Relaxed structures from a DFT study of the reaction O-H* + SiH2(NEt2)2 → O-SiH(NEt2)2* + H2 (first ligand exchange) on amorphous SiO2 with 4.1 OH per nm²

They can include metastable forms, forms that only their symmetry keeps from distorting, and reference structures, such as a clean host or a free molecule. Many lattices were held, and may come from another functional. Learned potentials proposed many of the starting structures, and made any amorphous part.

A slab (8 C, 34 H, 2 N, 60 O and 30 Si atoms), relaxed in r2SCAN+rVV10 with the first 34 atoms held:
134
Lattice="12.0481 0 0 -0.1842 12.0409 0 0 0 27.5" pbc="T T F"
H 6.495 8.504 6
H 1.397 2.37 6.221
H 5.891 4.253 6.189
H 11.44 11.547 6.235
O 0.269 11.591 6.618
O 0.771 2.226 6.933
O 8.161 3.645 7.092
H 10.633 4.226 7.212
Si 6.606 3.958 7.436
Si 6.571 8.685 7.449
Si 0.771 0.764 7.654
O 7.192 10.182 7.743
H 2.94 4.14 7.884
Si 9.444 3.98 8.027
O 5.941 2.668 8.148
O 7.549 7.546 8.092
O 5.076 8.57 8.086
O 2.237 0.405 8.21
O 6.488 5.182 8.481
O 9.145 0.083 8.704
O 11.695 0.874 8.784
O 9.067 5.368 8.81
O 3.884 10.753 8.875
O 9.703 2.679 8.951
Si 7.654 6.183 8.968
Si 7.948 10.878 9
Si 3.326 0.06 9.347
Si 10.2 1.178 9.301
Si 4.285 9.267 9.312
O 8.806 9.659 9.647
O 2.968 8.441 9.835
O 6.863 11.426 10.101
O 5.329 9.28 10.562
O 2.308 11.819 10.685
Si 3.012 4.295 9.331
O 3.011 5.893 9.458
O 4.473 1.163 9.661
Si 5.366 2.516 9.669
O 4.382 3.747 9.99
O 1.803 3.601 10.164
O 7.321 6.419 10.536
Si 2.85 7.02 10.573
O 6.538 2.626 10.8
O 10.357 1.096 10.903
Si 9.205 9.469 11.209
O 1.406 6.788 11.281
O 10.7 9.987 11.458
O 11.736 3.274 11.581
O 4.135 7.028 11.579
Si 1.305 3.319 11.684
O 9.008 7.957 11.713
Si 7.117 11.488 11.703
O 9.052 3.177 11.789
Si 10.46 2.352 11.933
Si 4.966 8.399 11.91
O 7.974 0.861 12.028
Si 7.615 2.433 12.002
Si 7.663 7.079 11.966
Si 2.018 0.292 12.141
O 8.187 10.356 12.101
O 1.969 1.925 12.224
O 0.337 11.799 12.369
O 6.411 7.991 12.495
O 1.705 4.583 12.656
O 5.877 11.324 12.732
Si 1.181 6.132 12.755
O 3.977 9.263 12.847
Si 11.437 10.571 12.772
O 7.952 6.038 13.163
O 0.264 9.324 13.311
O 2.78 11.638 13.267
O 10.725 1.8 13.421
O 11.727 6.16 13.373
O 7.111 2.756 13.507
O 1.98 7.192 13.712
O 10.339 11.183 13.816
Si 3.383 10.288 13.949
Si 1.184 8.48 14.346
Si 5.967 11.276 14.383
Si 10.285 0.634 14.456
H 8.02 10.38 14.489
Si 8.283 6.427 14.72
O 9.719 7.199 14.735
O 8.736 0.939 14.79
Si 7.38 1.855 14.857
Si 11.221 6.632 14.873
O 2.294 9.518 14.878
O 7.14 10.256 14.868
O 4.584 10.676 14.941
O 6.222 0.731 14.961
H 1.36 2.966 15.2
H 7.023 8.253 15.164
H 2.581 5.033 15.393
O 7.127 7.316 15.395
O 0.16 7.824 15.418
O 8.464 5.062 15.593
O 11.196 0.613 15.786
H 9.377 4.948 15.925
O 11.2 5.399 15.916
H 7.622 3.696 16.043
H 3.79 2.248 16.153
O 7.307 2.774 16.162
H 3.617 0.521 16.338
H 11.202 1.385 16.365
H 0.019 5.121 16.371
C 2.55 5.382 16.43
H 4.649 5.86 16.449
H 2.247 6.433 16.393
Si 1.246 2.935 16.679
C 3.548 1.468 16.886
H 0.925 11.246 16.884
C 3.939 5.278 17.044
H 4.292 4.244 17.074
N 1.488 4.614 17.114
H 11.905 2.704 17.172
N 2.177 1.689 17.354
H 5.587 1.449 17.591
H 2.509 10.968 17.626
C 1.494 11.327 17.813
C 4.578 1.484 18.006
H 3.966 5.674 18.063
H 0.161 6.747 18.218
C 1.665 0.722 18.322
C 1.316 4.938 18.544
H 1.873 7.045 18.543
H 0.638 1.009 18.57
H 4.488 2.394 18.607
H 1.04 10.663 18.554
H 4.455 0.625 18.672
C 1.023 6.409 18.798
H 0.478 4.332 18.91
H 2.198 4.625 19.12
H 2.235 0.789 19.26
H 0.804 6.56 19.857

A slab (8 C, 34 H, 2 N, 60 O and 30 Si atoms), relaxed in r2SCAN+rVV10 with the first 34 atoms held:
134
Lattice="12.0481 0 0 -0.1842 12.0409 0 0 0 27.5" pbc="T T F"
H 6.495 8.504 6
H 1.397 2.37 6.221
H 5.891 4.253 6.189
H 11.44 11.547 6.235
O 0.269 11.591 6.618
O 0.771 2.226 6.933
O 8.161 3.645 7.092
H 10.633 4.226 7.212
Si 6.606 3.958 7.436
Si 6.571 8.685 7.449
Si 0.771 0.764 7.654
O 7.192 10.182 7.743
H 2.94 4.14 7.884
Si 9.444 3.98 8.027
O 5.941 2.668 8.148
O 7.549 7.546 8.092
O 5.076 8.57 8.086
O 2.237 0.405 8.21
O 6.488 5.182 8.481
O 9.145 0.083 8.704
O 11.695 0.874 8.784
O 9.067 5.368 8.81
O 3.884 10.753 8.875
O 9.703 2.679 8.951
Si 7.654 6.183 8.968
Si 7.948 10.878 9
Si 3.326 0.06 9.347
Si 10.2 1.178 9.301
Si 4.285 9.267 9.312
O 8.806 9.659 9.647
O 2.968 8.441 9.835
O 6.863 11.426 10.101
O 5.329 9.28 10.562
O 2.308 11.819 10.685
Si 3.022 4.296 9.32
O 3.027 5.893 9.435
O 4.469 1.164 9.658
Si 5.362 2.515 9.666
O 4.385 3.749 9.991
O 1.806 3.586 10.124
O 7.32 6.418 10.536
Si 2.853 7.012 10.555
O 6.52 2.612 10.806
O 10.343 1.101 10.902
O 1.397 6.767 11.232
Si 9.183 9.484 11.229
O 11.725 3.291 11.507
Si 1.295 3.304 11.636
O 4.132 7.017 11.567
O 10.646 10.035 11.585
O 9.02 3.201 11.734
O 8.998 7.964 11.711
Si 7.093 11.499 11.707
Si 10.435 2.397 11.88
Si 4.959 8.39 11.904
Si 7.601 2.441 12.004
Si 7.657 7.08 11.965
Si 2.004 0.27 12.144
O 7.958 0.866 12.057
O 8.148 10.358 12.112
O 1.942 1.908 12.19
O 0.331 11.777 12.408
O 6.403 7.989 12.49
O 1.706 4.564 12.609
Si 1.167 6.11 12.702
O 5.838 11.338 12.716
O 3.963 9.241 12.844
Si 11.389 10.614 12.902
O 7.942 6.046 13.166
O 11.708 6.1 13.302
O 2.758 11.603 13.271
O 10.688 1.903 13.382
O 7.117 2.789 13.509
O 0.134 9.333 13.496
O 1.944 7.186 13.656
Si 3.358 10.248 13.955
O 10.381 11.337 13.983
Si 1.136 8.413 14.391
Si 5.936 11.294 14.367
Si 10.294 0.835 14.522
H 8.027 10.5 14.554
Si 8.253 6.454 14.726
O 9.735 7.14 14.745
H 1.487 1.641 14.779
Si 11.201 6.473 14.827
O 6.203 0.751 14.933
O 8.739 1.047 14.881
Si 7.337 1.904 14.881
O 2.277 9.453 14.881
O 7.132 10.305 14.86
O 4.567 10.665 14.931
H 1.967 3.937 15.004
H 7.063 8.354 15.106
O 7.139 7.42 15.357
O 0.184 7.604 15.44
O 8.325 5.107 15.637
O 11.043 5.146 15.729
O 11.205 1.187 15.804
H 9.253 4.889 15.867
Si 0.728 1.625 16.046
H 11.696 4.402 15.968
H 7.459 3.754 16.067
C 1.928 4.103 16.085
O 7.156 2.824 16.172
H 4.04 4.472 16.236
H 1.692 5.166 16.225
H 3.249 0.581 16.253
H 3.612 2.783 16.493
H 11.57 10.358 16.507
N 0.784 3.306 16.601
C 3.294 3.811 16.686
H 2.701 11.075 16.973
C 2.772 0.115 17.124
N 1.353 0.462 17.112
H 0.957 9.741 17.343
C 0.034 10.311 17.473
H 3.316 3.98 17.765
H 9.023 3.271 18.011
C 0.311 11.714 17.997
H 11.595 0.201 18.128
C 0.588 3.407 18.072
H 11.638 5.341 18.126
H 11.446 9.754 18.167
H 4.573 0.243 18.305
H 11.735 2.831 18.309
H 9.46 3.784 18.331
C 3.52 0.526 18.387
H 1.329 5.425 18.434
H 3.47 1.605 18.546
H 1.415 2.912 18.598
C 0.429 4.825 18.595
H 0.77 11.66 18.993
H 3.112 0.032 19.273
H 0.251 4.789 19.672

A slab (8 C, 34 H, 2 N, 60 O and 30 Si atoms), relaxed in r2SCAN+rVV10 with the first 34 atoms held:
134
Lattice="12.0481 0 0 -0.1842 12.0409 0 0 0 27.5" pbc="T T F"
H 6.495 8.504 6
H 1.397 2.37 6.221
H 5.891 4.253 6.189
H 11.44 11.547 6.235
O 0.269 11.591 6.618
O 0.771 2.226 6.933
O 8.161 3.645 7.092
H 10.633 4.226 7.212
Si 6.606 3.958 7.436
Si 6.571 8.685 7.449
Si 0.771 0.764 7.654
O 7.192 10.182 7.743
H 2.94 4.14 7.884
Si 9.444 3.98 8.027
O 5.941 2.668 8.148
O 7.549 7.546 8.092
O 5.076 8.57 8.086
O 2.237 0.405 8.21
O 6.488 5.182 8.481
O 9.145 0.083 8.704
O 11.695 0.874 8.784
O 9.067 5.368 8.81
O 3.884 10.753 8.875
O 9.703 2.679 8.951
Si 7.654 6.183 8.968
Si 7.948 10.878 9
Si 3.326 0.06 9.347
Si 10.2 1.178 9.301
Si 4.285 9.267 9.312
O 8.806 9.659 9.647
O 2.968 8.441 9.835
O 6.863 11.426 10.101
O 5.329 9.28 10.562
O 2.308 11.819 10.685
Si 3.027 4.298 9.329
O 3.034 5.895 9.45
O 4.471 1.162 9.659
Si 5.366 2.511 9.665
O 4.394 3.747 9.993
O 1.819 3.598 10.156
O 7.31 6.426 10.53
Si 2.858 7.017 10.569
O 6.54 2.6 10.794
O 10.347 1.096 10.903
Si 9.195 9.468 11.217
O 1.411 6.773 11.262
O 11.737 3.284 11.529
O 10.671 10.011 11.515
O 4.138 7.029 11.579
Si 1.305 3.32 11.669
O 9.001 7.953 11.71
Si 7.106 11.484 11.703
O 9.041 3.18 11.759
Si 10.459 2.375 11.904
Si 4.964 8.401 11.914
Si 7.615 2.428 11.995
Si 7.654 7.075 11.964
Si 2.004 0.285 12.14
O 7.963 0.85 12.071
O 8.168 10.348 12.108
O 1.957 1.922 12.221
O 0.32 11.808 12.376
O 6.41 7.997 12.498
O 1.701 4.576 12.651
Si 1.173 6.128 12.739
O 5.851 11.301 12.707
Si 11.405 10.606 12.827
O 3.971 9.258 12.856
O 7.93 6.012 13.138
O 11.709 6.158 13.322
O 2.755 11.623 13.272
O 10.732 1.862 13.4
O 0.214 9.357 13.389
O 7.112 2.776 13.494
O 1.957 7.197 13.696
O 10.329 11.272 13.877
Si 3.361 10.274 13.96
Si 1.152 8.461 14.37
H 7.995 10.314 14.4
Si 5.958 11.248 14.355
Si 10.327 0.744 14.491
H 3.976 3.394 14.668
Si 8.268 6.365 14.707
O 9.697 7.153 14.712
Si 11.194 6.572 14.837
O 7.136 10.234 14.838
O 6.274 0.705 14.906
O 8.806 1.117 14.915
Si 7.373 1.885 14.852
O 2.28 9.495 14.892
O 4.567 10.694 14.939
H 1.73 2.444 15.019
H 7.048 8.223 15.129
H 4.857 5.477 15.15
H 4.08 1.827 15.449
O 7.133 7.291 15.383
O 0.134 7.751 15.412
C 3.757 2.863 15.601
O 8.54 5.02 15.55
O 11.325 0.794 15.761
H 7.898 4.309 15.79
O 11.263 5.294 15.826
C 2.259 2.891 15.867
H 1.881 3.909 15.997
H 10.374 4.92 15.969
O 7.149 2.861 16.114
H 11.421 1.627 16.23
H 2.323 6.056 16.215
H 6.151 3.068 16.324
Si 4.913 5.213 16.612
N 4.598 3.473 16.654
H 1.996 2.314 16.759
H 2.394 7.594 17.045
H 6.258 5.352 17.206
C 2.534 6.514 17.189
H 5.636 8.417 17.228
H 3.904 0.844 17.473
N 3.924 6.242 17.541
H 3.998 9.01 17.535
H 5.635 1.128 17.688
H 0.517 6.244 17.919
C 4.415 2.898 18.003
C 4.859 8.514 17.991
C 4.643 1.395 18.06
C 1.538 6.003 18.22
H 1.616 4.917 18.324
H 3.418 3.143 18.393
C 4.494 7.141 18.545
H 5.131 3.402 18.664
H 5.236 9.165 18.785
H 5.388 6.67 18.965
H 4.563 1.052 19.095
H 1.721 6.449 19.201
H 3.783 7.245 19.375

A slab (8 C, 34 H, 2 N, 60 O and 30 Si atoms), relaxed in r2SCAN+rVV10 with the first 34 atoms held:
134
Lattice="12.0481 0 0 -0.1842 12.0409 0 0 0 27.5" pbc="T T F"
H 6.495 8.504 6
H 1.397 2.37 6.221
H 5.891 4.253 6.189
H 11.44 11.547 6.235
O 0.269 11.591 6.618
O 0.771 2.226 6.933
O 8.161 3.645 7.092
H 10.633 4.226 7.212
Si 6.606 3.958 7.436
Si 6.571 8.685 7.449
Si 0.771 0.764 7.654
O 7.192 10.182 7.743
H 2.94 4.14 7.884
Si 9.444 3.98 8.027
O 5.941 2.668 8.148
O 7.549 7.546 8.092
O 5.076 8.57 8.086
O 2.237 0.405 8.21
O 6.488 5.182 8.481
O 9.145 0.083 8.704
O 11.695 0.874 8.784
O 9.067 5.368 8.81
O 3.884 10.753 8.875
O 9.703 2.679 8.951
Si 7.654 6.183 8.968
Si 7.948 10.878 9
Si 3.326 0.06 9.347
Si 10.2 1.178 9.301
Si 4.285 9.267 9.312
O 8.806 9.659 9.647
O 2.968 8.441 9.835
O 6.863 11.426 10.101
O 5.329 9.28 10.562
O 2.308 11.819 10.685
Si 3.026 4.298 9.329
O 3.033 5.895 9.45
O 4.472 1.162 9.66
Si 5.367 2.511 9.666
O 4.394 3.747 9.993
O 1.819 3.6 10.158
O 7.31 6.427 10.53
Si 2.858 7.017 10.569
O 6.543 2.602 10.792
O 10.348 1.096 10.904
Si 9.194 9.467 11.216
O 1.412 6.776 11.264
O 11.739 3.28 11.534
O 10.67 10.014 11.508
O 4.139 7.027 11.578
Si 1.307 3.321 11.672
O 9.001 7.953 11.712
Si 7.104 11.483 11.702
O 9.045 3.175 11.771
Si 10.463 2.37 11.91
Si 4.964 8.399 11.913
Si 7.615 2.426 11.996
Si 7.654 7.074 11.964
Si 2.005 0.287 12.14
O 7.963 0.848 12.068
O 8.166 10.346 12.109
O 1.962 1.923 12.22
O 0.319 11.813 12.374
O 6.41 7.996 12.499
O 1.701 4.579 12.652
Si 1.172 6.128 12.74
O 5.848 11.301 12.705
Si 11.404 10.61 12.82
O 3.968 9.255 12.854
O 7.932 6.009 13.136
O 11.708 6.165 13.321
O 2.754 11.621 13.271
O 10.743 1.853 13.405
O 0.217 9.363 13.379
O 7.105 2.769 13.494
O 1.956 7.198 13.698
O 10.324 11.27 13.87
Si 3.359 10.272 13.957
H 7.971 10.288 14.336
Si 1.149 8.464 14.364
Si 5.952 11.247 14.353
Si 10.313 0.747 14.49
H 3.976 3.4 14.672
Si 8.272 6.349 14.708
O 9.696 7.146 14.715
Si 11.198 6.575 14.841
O 7.14 10.24 14.829
O 6.254 0.703 14.908
O 8.782 1.084 14.901
Si 7.36 1.878 14.851
O 2.276 9.497 14.891
O 4.565 10.686 14.939
H 1.739 2.404 15.033
H 4.863 5.477 15.148
H 7.049 8.205 15.128
H 4.102 1.834 15.45
O 7.137 7.275 15.388
O 0.126 7.768 15.409
O 8.55 5.001 15.539
C 3.762 2.864 15.603
O 11.304 0.934 15.754
H 7.907 4.294 15.786
O 11.305 5.312 15.838
C 2.266 2.87 15.87
H 1.867 3.881 15.987
H 10.453 4.861 15.963
O 7.145 2.851 16.116
H 2.277 5.974 16.249
H 6.147 3.071 16.326
H 11.101 0.486 16.577
Si 4.907 5.222 16.612
N 4.6 3.481 16.658
H 2.005 2.3 16.766
H 2.29 7.512 17.08
H 5.489 8.499 17.099
H 6.248 5.377 17.213
C 2.492 6.441 17.218
H 3.835 9.019 17.446
H 3.926 0.848 17.474
N 3.904 6.247 17.533
H 5.654 1.147 17.696
C 4.734 8.578 17.886
C 4.419 2.906 18.007
H 0.513 6.071 18.003
C 4.658 1.404 18.065
C 1.553 5.877 18.275
H 3.418 3.141 18.394
H 1.682 4.795 18.367
C 4.457 7.205 18.49
H 5.105 9.269 18.65
H 5.129 3.416 18.669
H 5.387 6.793 18.894
H 4.578 1.061 19.099
H 1.745 6.326 19.253
H 3.767 7.299 19.339

A slab (8 C, 34 H, 2 N, 60 O and 30 Si atoms), relaxed in r2SCAN+rVV10 with the first 34 atoms held:
134
Lattice="12.0481 0 0 -0.1842 12.0409 0 0 0 27.5" pbc="T T F"
H 6.495 8.504 6
H 1.397 2.37 6.221
H 5.891 4.253 6.189
H 11.44 11.547 6.235
O 0.269 11.591 6.618
O 0.771 2.226 6.933
O 8.161 3.645 7.092
H 10.633 4.226 7.212
Si 6.606 3.958 7.436
Si 6.571 8.685 7.449
Si 0.771 0.764 7.654
O 7.192 10.182 7.743
H 2.94 4.14 7.884
Si 9.444 3.98 8.027
O 5.941 2.668 8.148
O 7.549 7.546 8.092
O 5.076 8.57 8.086
O 2.237 0.405 8.21
O 6.488 5.182 8.481
O 9.145 0.083 8.704
O 11.695 0.874 8.784
O 9.067 5.368 8.81
O 3.884 10.753 8.875
O 9.703 2.679 8.951
Si 7.654 6.183 8.968
Si 7.948 10.878 9
Si 3.326 0.06 9.347
Si 10.2 1.178 9.301
Si 4.285 9.267 9.312
O 8.806 9.659 9.647
O 2.968 8.441 9.835
O 6.863 11.426 10.101
O 5.329 9.28 10.562
O 2.308 11.819 10.685
Si 3.018 4.298 9.328
O 3.03 5.894 9.458
O 4.474 1.161 9.66
Si 5.367 2.512 9.671
O 4.381 3.741 9.994
O 1.798 3.609 10.145
O 7.313 6.42 10.534
Si 2.857 7.02 10.571
O 6.526 2.614 10.817
O 10.345 1.092 10.902
Si 9.196 9.467 11.214
O 1.409 6.791 11.266
O 11.713 3.282 11.532
O 10.682 9.993 11.489
O 4.134 7.033 11.586
Si 1.278 3.321 11.654
O 9.001 7.953 11.71
Si 7.11 11.488 11.706
O 9.035 3.178 11.781
Si 10.446 2.36 11.916
Si 4.964 8.404 11.914
O 7.971 0.855 12.047
Si 7.606 2.428 12.018
Si 7.655 7.077 11.965
Si 2.002 0.29 12.134
O 8.175 10.351 12.106
O 1.938 1.925 12.197
O 0.325 11.797 12.362
O 6.409 7.995 12.497
O 1.666 4.58 12.639
Si 1.161 6.135 12.733
O 5.867 11.327 12.732
O 3.975 9.271 12.85
Si 11.426 10.579 12.797
O 7.936 6.029 13.157
O 11.694 6.194 13.311
O 0.253 9.329 13.333
O 2.757 11.639 13.271
O 10.737 1.827 13.403
O 7.125 2.75 13.53
O 1.964 7.171 13.713
H 3.603 3.17 13.787
O 10.358 11.217 13.86
Si 3.371 10.29 13.954
Si 1.173 8.463 14.352
Si 5.966 11.268 14.383
Si 10.333 0.686 14.478
H 8.006 10.342 14.472
Si 8.27 6.417 14.715
O 9.702 7.199 14.714
Si 11.2 6.612 14.83
O 8.792 0.99 14.85
Si 7.405 1.86 14.89
C 3.643 3.075 14.873
O 2.29 9.498 14.879
O 7.127 10.227 14.856
O 4.568 10.701 14.942
O 6.272 0.709 14.977
H 1.965 1.719 14.962
H 4.403 2.329 15.108
H 1.522 3.402 15.148
H 7.007 8.236 15.161
H 3.974 4.03 15.29
C 2.285 2.662 15.427
O 7.115 7.301 15.397
O 0.142 7.791 15.412
O 8.466 5.054 15.587
O 11.314 0.722 15.758
H 9.402 4.916 15.844
O 11.196 5.326 15.798
H 7.594 3.7 16.076
O 7.277 2.779 16.19
H 2.465 5.267 16.151
H 11.351 1.504 16.322
H 1.804 11.911 16.273
H 11.96 5.166 16.496
H 4.015 1.338 16.843
N 2.292 2.524 16.886
H 1.944 6.722 16.982
C 2.218 5.672 17.135
C 2.339 0.053 17.291
C 3.07 1.385 17.394
H 11.752 2.77 17.59
N 0.994 4.982 17.618
H 4.261 6.144 17.619
H 2.813 11.266 17.571
H 1.461 0.034 17.945
Si 1.103 3.233 17.866
C 3.431 5.577 18.048
H 3.759 4.54 18.158
H 10.366 5.083 18.327
H 0.199 6.767 18.342
H 3.338 1.586 18.437
C 0.35 5.746 18.715
H 3.228 5.988 19.04
C 11.066 5.169 19.161
H 1.418 2.892 19.277
H 11.172 4.183 19.622
H 1.026 5.816 19.578
H 10.622 5.829 19.909

A slab (8 C, 34 H, 2 N, 60 O and 30 Si atoms), relaxed in r2SCAN+rVV10 with the first 34 atoms held:
134
Lattice="12.0481 0 0 -0.1842 12.0409 0 0 0 27.5" pbc="T T F"
H 6.495 8.504 6
H 1.397 2.37 6.221
H 5.891 4.253 6.189
H 11.44 11.547 6.236
O 0.269 11.59 6.618
O 0.771 2.226 6.933
O 8.161 3.645 7.092
H 10.634 4.226 7.212
Si 6.606 3.958 7.436
Si 6.571 8.685 7.449
Si 0.771 0.764 7.654
O 7.192 10.182 7.744
H 2.94 4.14 7.884
Si 9.444 3.98 8.027
O 5.941 2.668 8.148
O 7.549 7.546 8.092
O 5.076 8.57 8.086
O 2.237 0.405 8.21
O 6.488 5.182 8.481
O 9.145 0.083 8.704
O 11.695 0.874 8.784
O 9.067 5.368 8.81
O 3.884 10.753 8.875
O 9.703 2.679 8.951
Si 7.654 6.183 8.968
Si 7.948 10.878 9
Si 3.326 0.06 9.346
Si 10.2 1.178 9.301
Si 4.285 9.267 9.312
O 8.806 9.659 9.647
O 2.968 8.441 9.835
O 6.863 11.426 10.101
O 5.329 9.28 10.562
O 2.308 11.819 10.685
Si 3.014 4.296 9.331
O 3.017 5.893 9.46
O 4.474 1.162 9.662
Si 5.366 2.515 9.669
O 4.382 3.745 9.992
O 1.802 3.604 10.162
O 7.322 6.42 10.536
Si 2.85 7.021 10.574
O 6.537 2.625 10.802
O 10.358 1.098 10.903
Si 9.204 9.47 11.21
O 1.404 6.787 11.277
O 10.697 9.991 11.46
O 11.736 3.278 11.578
O 4.133 7.03 11.583
Si 1.305 3.322 11.682
O 9.008 7.957 11.713
Si 7.117 11.49 11.704
O 9.052 3.18 11.785
Si 10.46 2.356 11.93
Si 4.966 8.4 11.911
O 7.976 0.862 12.028
Si 7.616 2.434 12.001
Si 7.663 7.079 11.966
Si 2.016 0.295 12.14
O 8.185 10.357 12.101
O 1.968 1.928 12.222
O 0.335 11.806 12.367
O 6.411 7.991 12.496
O 1.705 4.587 12.654
O 5.878 11.33 12.733
Si 1.179 6.135 12.752
O 3.982 9.268 12.849
Si 11.436 10.576 12.771
O 7.953 6.038 13.162
O 0.267 9.332 13.309
O 2.777 11.641 13.267
O 10.724 1.805 13.419
O 11.726 6.163 13.373
O 7.117 2.758 13.507
O 1.979 7.197 13.706
O 10.34 11.188 13.819
Si 3.383 10.293 13.95
Si 1.185 8.486 14.344
Si 5.968 11.281 14.384
Si 10.29 0.641 14.456
H 8.021 10.384 14.502
Si 8.284 6.429 14.719
O 9.719 7.204 14.733
O 8.743 0.944 14.798
Si 7.386 1.859 14.86
Si 11.22 6.637 14.872
O 2.296 9.52 14.878
O 7.137 10.257 14.87
O 4.582 10.685 14.943
O 6.228 0.735 14.964
H 1.374 2.986 15.203
H 7.022 8.252 15.161
H 2.577 5.053 15.388
O 7.127 7.317 15.393
O 0.159 7.83 15.414
O 8.47 5.064 15.592
O 11.21 0.623 15.78
H 9.381 4.955 15.928
O 11.201 5.407 15.919
H 7.626 3.704 16.042
H 3.833 2.326 16.179
O 7.309 2.782 16.162
H 3.681 0.593 16.335
H 11.22 1.397 16.357
H 0.021 5.131 16.375
C 2.54 5.415 16.421
H 4.633 5.916 16.424
H 2.22 6.461 16.372
Si 1.269 2.954 16.683
H 0.961 11.294 16.838
C 3.597 1.531 16.898
C 3.931 5.343 17.036
H 4.296 4.315 17.094
N 1.492 4.636 17.114
H 11.932 2.704 17.179
N 2.221 1.727 17.363
H 5.632 1.516 17.611
H 2.558 11.004 17.55
C 1.544 11.352 17.761
C 4.622 1.543 18.022
H 3.955 5.767 18.042
H 0.129 6.744 18.224
C 1.716 0.733 18.308
C 1.325 4.962 18.544
H 1.841 7.078 18.512
H 1.103 10.666 18.49
H 0.69 1.013 18.57
H 4.524 2.448 18.63
H 4.5 0.679 18.681
C 1.008 6.428 18.791
H 0.503 4.343 18.922
H 2.219 4.669 19.113
H 2.292 0.776 19.243
H 0.807 6.588 19.852

A slab (8 C, 32 H, 2 N, 60 O and 30 Si atoms), relaxed in r2SCAN+rVV10 with the first 34 atoms held:
132
Lattice="12.0481 0 0 -0.1842 12.0409 0 0 0 27.5" pbc="T T F"
H 6.495 8.504 6
H 1.397 2.37 6.221
H 5.891 4.253 6.189
H 11.44 11.547 6.235
O 0.269 11.591 6.618
O 0.771 2.226 6.933
O 8.161 3.645 7.092
H 10.633 4.226 7.212
Si 6.606 3.958 7.436
Si 6.571 8.685 7.449
Si 0.771 0.764 7.654
O 7.192 10.182 7.743
H 2.94 4.14 7.884
Si 9.444 3.98 8.027
O 5.941 2.668 8.148
O 7.549 7.546 8.092
O 5.076 8.57 8.086
O 2.237 0.405 8.21
O 6.488 5.182 8.481
O 9.145 0.083 8.704
O 11.695 0.874 8.784
O 9.067 5.368 8.81
O 3.884 10.753 8.875
O 9.703 2.679 8.951
Si 7.654 6.183 8.968
Si 7.948 10.878 9
Si 3.326 0.06 9.347
Si 10.2 1.178 9.301
Si 4.285 9.267 9.312
O 8.806 9.659 9.647
O 2.968 8.441 9.835
O 6.863 11.426 10.101
O 5.329 9.28 10.562
O 2.308 11.819 10.685
Si 3.015 4.292 9.325
O 2.992 5.887 9.463
O 4.468 1.167 9.66
Si 5.363 2.518 9.668
O 4.387 3.755 9.988
O 1.811 3.56 10.131
O 7.323 6.416 10.537
Si 2.843 7.021 10.573
O 6.523 2.619 10.808
O 10.35 1.099 10.901
Si 9.192 9.478 11.221
O 1.396 6.797 11.277
O 11.732 3.291 11.531
O 10.67 10.01 11.538
Si 1.302 3.305 11.649
O 4.132 7.024 11.573
O 9.031 3.197 11.741
O 9.002 7.961 11.711
Si 7.103 11.497 11.706
Si 10.443 2.388 11.888
Si 4.963 8.395 11.909
O 7.963 0.868 12.045
Si 7.607 2.442 12.004
Si 7.661 7.078 11.968
Si 2.007 0.272 12.143
O 8.169 10.363 12.108
O 1.943 1.909 12.219
O 0.334 11.776 12.395
O 6.408 7.991 12.49
O 1.725 4.572 12.606
Si 1.185 6.114 12.74
O 5.855 11.33 12.722
O 3.972 9.248 12.854
Si 11.412 10.584 12.855
O 7.952 6.047 13.17
O 2.765 11.61 13.265
O 10.699 1.867 13.381
O 11.736 6.088 13.368
O 0.188 9.315 13.43
O 7.133 2.785 13.512
O 1.969 7.176 13.704
O 10.37 11.272 13.922
Si 3.369 10.264 13.96
Si 1.162 8.433 14.39
Si 5.948 11.294 14.375
Si 10.302 0.757 14.482
H 8.025 10.461 14.528
H 0.881 2.554 14.662
Si 8.269 6.451 14.73
O 9.742 7.159 14.748
O 8.752 1.006 14.85
H 3.298 1.898 14.847
O 6.22 0.752 14.933
Si 7.366 1.89 14.877
Si 11.217 6.523 14.873
O 2.282 9.484 14.889
O 7.137 10.295 14.868
O 4.57 10.685 14.939
H 7.065 8.337 15.126
H 1.913 3.878 15.154
O 7.147 7.402 15.368
C 1.507 2.915 15.482
O 0.18 7.687 15.451
O 8.372 5.097 15.63
O 11.258 1.005 15.748
C 2.649 1.942 15.726
H 2.275 0.93 15.914
H 9.294 4.929 15.914
O 11.089 5.25 15.854
H 7.529 3.73 16.077
H 11.73 4.493 16.068
O 7.23 2.8 16.18
H 3.273 2.242 16.573
N 0.614 3.161 16.633
H 2.938 4.832 16.856
H 1.45 5.796 16.916
Si 11.42 1.999 17.052
H 0.461 10.95 17.097
H 10.146 2.719 17.278
C 2.053 5.061 17.454
H 9.122 0.293 17.765
C 1.257 3.813 17.801
H 1.734 0.945 18.123
H 9.913 10.917 18.181
C 0.751 10.994 18.151
H 1.906 3.106 18.335
H 1.747 10.551 18.251
H 2.4 5.53 18.378
N 11.741 1.124 18.469
H 0.454 4.077 18.499
C 0.946 0.396 18.648
C 9.429 11.807 18.59
H 0.052 10.377 18.721
C 10.611 0.68 19.299
H 8.645 11.487 19.282
H 1.216 0.418 19.713
H 10.078 1.561 19.675
H 11.029 0.174 20.177
